Relaxed surfaces of ScCoPO (P4/nmm)

Miller indices refer to the conventional cell with roughly a = 3.8 Å, c = 8.0 Å. A slab's termination, or an adsorbate's site, needn't be the most stable one. Unless it was free, the lattice is the bulk crystal's, which may come from another functional.

A (111) slab with N added as an adsorbate (16 Co, 1 N, 16 O, 16 P and 16 Sc atoms), relaxed in RPBE with the first 34 atoms held:
65
Lattice="8.5512 0 0 3.2565 10.039 0 0 0 24.8833" pbc="T T F"
O 3.699 2.852 6.37
O 5.326 7.873 6.37
P 8.333 0.146 6.485
P 9.959 5.163 6.483
Sc 2.051 2.292 7.213
Sc 3.679 7.311 7.214
Co 7.397 1.741 7.531
Co 8.298 4.328 7.536
Co 9.028 6.759 7.53
Co 9.928 9.349 7.537
Sc 4.685 3.693 7.782
Sc 6.313 8.713 7.782
P 5.517 0.976 8.259
P 7.146 5.996 8.258
O 2.314 0.591 8.463
O 3.943 5.61 8.463
O 3.01 3.146 8.824
O 4.639 8.164 8.824
P 8.404 2.825 9.06
P 10.033 7.844 9.06
Sc 2.173 4.907 9.554
Sc 3.803 9.925 9.553
Co 6.515 2.042 9.956
Co 7.336 4.558 9.952
Co 8.143 7.062 9.955
Co 8.966 9.577 9.953
Sc 3.149 1.675 10.284
Sc 4.778 6.692 10.282
P 5.437 3.778 10.773
P 7.065 8.798 10.771
O 1.446 0.911 11.095
O 3.075 5.93 11.094
O 2.224 3.44 11.238
O 3.854 8.459 11.238
P 6.795 0.563 11.545
P 8.415 5.592 11.563
Sc 9.095 2.714 12.128
Sc 10.758 7.648 12.178
Co 5.72 2.292 12.377
Co 6.514 4.793 12.404
Co 7.355 7.318 12.379
Co 8.182 9.799 12.382
Sc 4.785 9.55 12.729
Sc 3.097 4.476 12.769
P 3.819 1.479 13.243
P 5.487 6.531 13.304
O 0.671 1.216 13.531
O 2.399 6.203 13.703
O 1.388 3.727 13.75
O 3.038 8.82 13.81
P 6.696 3.361 14.072
P 8.404 8.348 14.072
Sc 7.536 0.651 14.544
Co 4.849 2.499 14.78
Co 5.436 4.978 14.798
Co 6.537 7.599 14.824
Co 7.263 10.037 14.786
Sc 3.544 7.331 15.138
Sc 1.595 2.097 15.242
Sc 9.738 5.501 15.234
P 5.606 9.214 15.846
P 3.884 3.993 15.922
O 8.47 1.437 15.993
N 2.306 3.969 16.23
O 10.601 6.882 16.227

A (111) slab with N added as an adsorbate (16 Co, 1 N, 16 O, 16 P and 16 Sc atoms, net moment 0.1 μB), relaxed in RPBE with the first 34 atoms held:
65
Lattice="8.5512 0 0 3.2565 10.039 0 0 0 24.8833" pbc="T T F"
O 3.699 2.852 6.37
O 5.326 7.873 6.37
P 8.333 0.146 6.485
P 9.959 5.163 6.483
Sc 2.051 2.292 7.213
Sc 3.679 7.311 7.214
Co 7.397 1.741 7.531
Co 8.298 4.328 7.536
Co 9.028 6.759 7.53
Co 9.928 9.349 7.537
Sc 4.685 3.693 7.782
Sc 6.313 8.713 7.782
P 5.517 0.976 8.259
P 7.146 5.996 8.258
O 2.314 0.591 8.463
O 3.943 5.61 8.463
O 3.01 3.146 8.824
O 4.639 8.164 8.824
P 8.404 2.825 9.06
P 10.033 7.844 9.06
Sc 2.173 4.907 9.554
Sc 3.803 9.925 9.553
Co 6.515 2.042 9.956
Co 7.336 4.558 9.952
Co 8.143 7.062 9.955
Co 8.966 9.577 9.953
Sc 3.149 1.675 10.284
Sc 4.778 6.692 10.282
P 5.437 3.778 10.773
P 7.065 8.798 10.771
O 1.446 0.911 11.095
O 3.075 5.93 11.094
O 2.224 3.44 11.238
O 3.854 8.459 11.238
P 6.783 0.574 11.566
P 8.407 5.579 11.561
Sc 10.708 7.708 12.047
Sc 9.091 2.696 12.094
Co 5.688 2.299 12.405
Co 6.522 4.786 12.394
Co 7.333 7.31 12.371
Co 8.163 9.792 12.38
Sc 3.132 4.478 12.759
Sc 4.748 9.529 12.769
P 3.782 1.474 13.195
P 5.42 6.525 13.223
O 0.664 1.236 13.525
O 2.321 6.247 13.508
O 2.972 8.813 13.85
O 1.405 3.778 13.885
P 6.637 3.359 14.114
P 8.328 8.356 14.08
Sc 7.535 0.704 14.551
Sc 9.239 5.657 14.575
Co 4.609 2.674 14.741
Co 7.103 10.003 14.736
Co 5.53 5.081 14.817
Co 6.429 7.572 14.777
Sc 3.293 7.158 15.098
Sc 1.642 2.055 15.226
P 5.473 9.149 15.826
O 8.5 1.456 16.006
O 10.296 6.403 15.991
N 3.364 3.109 16.081
P 4.334 4.353 16.476

A (111) slab with O added as an adsorbate (16 Co, 17 O, 16 P and 16 Sc atoms, net moment 0.4 μB), relaxed in RPBE with the first 34 atoms held:
65
Lattice="8.5512 0 0 3.2565 10.039 0 0 0 24.8833" pbc="T T F"
O 3.699 2.852 6.37
O 5.326 7.873 6.37
P 8.333 0.146 6.485
P 9.959 5.163 6.483
Sc 2.051 2.292 7.213
Sc 3.679 7.311 7.214
Co 7.397 1.741 7.531
Co 8.298 4.328 7.536
Co 9.028 6.759 7.53
Co 9.928 9.349 7.537
Sc 4.685 3.693 7.782
Sc 6.313 8.713 7.782
P 5.517 0.976 8.259
P 7.146 5.996 8.258
O 2.314 0.591 8.463
O 3.943 5.61 8.463
O 3.01 3.146 8.824
O 4.639 8.164 8.824
P 8.404 2.825 9.06
P 10.033 7.844 9.06
Sc 2.173 4.907 9.554
Sc 3.803 9.925 9.553
Co 6.515 2.042 9.956
Co 7.336 4.558 9.952
Co 8.143 7.062 9.955
Co 8.966 9.577 9.953
Sc 3.149 1.675 10.284
Sc 4.778 6.692 10.282
P 5.437 3.778 10.773
P 7.065 8.798 10.771
O 1.446 0.911 11.095
O 3.075 5.93 11.094
O 2.224 3.44 11.238
O 3.854 8.459 11.238
P 6.797 0.565 11.548
P 8.41 5.587 11.564
Sc 9.088 2.724 12.111
Sc 10.74 7.674 12.141
Co 5.703 2.288 12.384
Co 6.499 4.796 12.407
Co 7.353 7.313 12.378
Co 8.189 9.788 12.384
Sc 3.126 4.483 12.743
Sc 4.789 9.544 12.729
P 3.814 1.454 13.232
P 5.482 6.546 13.298
O 0.676 1.229 13.524
O 2.386 6.219 13.658
O 1.416 3.737 13.775
O 3.028 8.829 13.814
P 6.68 3.364 14.073
P 8.4 8.336 14.076
Sc 7.537 0.672 14.533
Co 4.809 2.506 14.779
Co 5.411 4.989 14.801
Co 6.537 7.583 14.831
Co 7.255 10.026 14.791
Sc 9.665 5.551 15.091
Sc 3.532 7.318 15.12
Sc 1.612 2.079 15.194
P 5.586 9.2 15.842
P 3.894 3.998 15.93
O 8.496 1.468 15.978
O 2.292 3.983 16.213
O 10.58 6.796 16.189

A (111) slab with O added as an adsorbate (16 Co, 17 O, 16 P and 16 Sc atoms, net moment 0.4 μB), relaxed in RPBE with the first 34 atoms held:
65
Lattice="8.5512 0 0 3.2565 10.039 0 0 0 24.8833" pbc="T T F"
O 3.699 2.852 6.37
O 5.326 7.873 6.37
P 8.333 0.146 6.485
P 9.959 5.163 6.483
Sc 2.051 2.292 7.213
Sc 3.679 7.311 7.214
Co 7.397 1.741 7.531
Co 8.298 4.328 7.536
Co 9.028 6.759 7.53
Co 9.928 9.349 7.537
Sc 4.685 3.693 7.782
Sc 6.313 8.713 7.782
P 5.517 0.976 8.259
P 7.146 5.996 8.258
O 2.314 0.591 8.463
O 3.943 5.61 8.463
O 3.01 3.146 8.824
O 4.639 8.164 8.824
P 8.404 2.825 9.06
P 10.033 7.844 9.06
Sc 2.173 4.907 9.554
Sc 3.803 9.925 9.553
Co 6.515 2.042 9.956
Co 7.336 4.558 9.952
Co 8.143 7.062 9.955
Co 8.966 9.577 9.953
Sc 3.149 1.675 10.284
Sc 4.778 6.692 10.282
P 5.437 3.778 10.773
P 7.065 8.798 10.771
O 1.446 0.911 11.095
O 3.075 5.93 11.094
O 2.224 3.44 11.238
O 3.854 8.459 11.238
P 6.794 0.563 11.549
P 8.402 5.585 11.57
Sc 9.094 2.713 12.126
Sc 10.71 7.709 12.06
Co 5.715 2.288 12.371
Co 6.49 4.796 12.41
Co 7.321 7.307 12.378
Co 8.173 9.792 12.384
Sc 3.128 4.495 12.745
Sc 4.764 9.534 12.759
P 3.816 1.469 13.243
P 5.441 6.524 13.303
O 0.682 1.233 13.544
O 2.331 6.254 13.536
O 1.417 3.775 13.847
O 2.999 8.815 13.826
P 6.716 3.365 14.06
P 8.351 8.341 14.076
Sc 7.519 0.655 14.522
Sc 9.346 5.683 14.711
Co 4.887 2.456 14.77
Co 5.376 4.952 14.794
Co 6.473 7.594 14.818
Co 7.214 10.023 14.791
Sc 3.386 7.208 15.088
Sc 1.569 2.073 15.278
P 5.537 9.203 15.841
O 8.444 1.434 15.997
P 3.945 3.886 15.952
O 10.371 6.601 16.027
O 2.455 3.692 16.425

A (111) slab (16 Co, 16 O, 16 P and 16 Sc atoms, net moment 0.4 μB), relaxed in RPBE with the first 34 atoms held:
64
Lattice="8.5512 0 0 3.2565 10.039 0 0 0 24.8833" pbc="T T F"
O 3.699 2.852 6.37
O 5.326 7.873 6.37
P 8.333 0.146 6.485
P 9.959 5.163 6.483
Sc 2.051 2.292 7.213
Sc 3.679 7.311 7.214
Co 7.397 1.741 7.531
Co 8.298 4.328 7.536
Co 9.028 6.759 7.53
Co 9.928 9.349 7.537
Sc 4.685 3.693 7.782
Sc 6.313 8.713 7.782
P 5.517 0.976 8.259
P 7.146 5.996 8.258
O 2.314 0.591 8.463
O 3.943 5.61 8.463
O 3.01 3.146 8.824
O 4.639 8.164 8.824
P 8.404 2.825 9.06
P 10.033 7.844 9.06
Sc 2.173 4.907 9.554
Sc 3.803 9.925 9.553
Co 6.515 2.042 9.956
Co 7.336 4.558 9.952
Co 8.143 7.062 9.955
Co 8.966 9.577 9.953
Sc 3.149 1.675 10.284
Sc 4.778 6.692 10.282
P 5.437 3.778 10.773
P 7.065 8.798 10.771
O 1.446 0.911 11.095
O 3.075 5.93 11.094
O 2.224 3.44 11.238
O 3.854 8.459 11.238
P 6.779 0.569 11.559
P 8.407 5.588 11.558
Sc 9.072 2.681 12.054
Sc 10.703 7.7 12.053
Co 5.705 2.305 12.375
Co 6.509 4.809 12.379
Co 7.333 7.324 12.375
Co 8.137 9.83 12.379
Sc 3.124 4.466 12.779
Sc 4.755 9.487 12.777
P 3.815 1.525 13.273
P 5.444 6.542 13.274
O 0.655 1.205 13.506
O 2.286 6.224 13.508
O 1.351 3.759 13.87
O 2.981 8.778 13.866
P 6.702 3.373 14.074
P 8.329 8.393 14.073
Sc 7.527 0.655 14.546
Sc 9.16 5.678 14.551
Co 3.918 0.02 14.795
Co 4.821 2.61 14.802
Co 5.549 5.039 14.798
Co 6.449 7.628 14.801
Sc 1.612 2.053 15.12
Sc 3.247 7.078 15.118
P 5.512 9.224 15.847
P 3.889 4.204 15.852
O 8.515 1.489 15.961
O 10.149 6.516 15.962
